Relaxed crystal structures

ScAlN2 (Pna21), relaxed in r2SCAN:
{"group": "Pna2_1", "cell": {"a": 5.756, "b": 6.754, "c": 4.99}, "sites": [["Sc", "4a", 0.0929, 0.124, 0], ["Al", "4a", 0.0756, 0.6263, 0.0175], ["N", "4a", 0.0606, 0.6093, 0.395], ["N", "4a", 0.0996, 0.141, 0.4309]]}

ScInN2 (Pna21), relaxed in r2SCAN:
{"group": "Pna2_1", "cell": {"a": 6.135, "b": 7.071, "c": 5.509}, "sites": [["Sc", "4a", 0.0848, 0.1258, 0], ["In", "4a", 0.0855, 0.6252, 0.0008], ["N", "4a", 0.0854, 0.6296, 0.3967], ["N", "4a", 0.0776, 0.119, 0.382]]}

YGaN2 (Pna21), relaxed in r2SCAN:
{"group": "Pna2_1", "cell": {"a": 6.059, "b": 7.133, "c": 5.298}, "sites": [["Y", "4a", 0.107, 0.1217, 0], ["Ga", "4a", 0.0721, 0.6283, 0.0191], ["N", "4a", 0.0412, 0.6046, 0.3844], ["N", "4a", 0.104, 0.1434, 0.439]]}

YAlN2 (Pna21), relaxed in r2SCAN:
{"group": "Pna2_1", "cell": {"a": 5.956, "b": 6.999, "c": 5.262}, "sites": [["Y", "4a", 0.1057, 0.121, 0], ["Al", "4a", 0.0704, 0.6268, 0.0212], ["N", "4a", 0.0403, 0.5996, 0.3762], ["N", "4a", 0.1111, 0.1514, 0.4444]]}
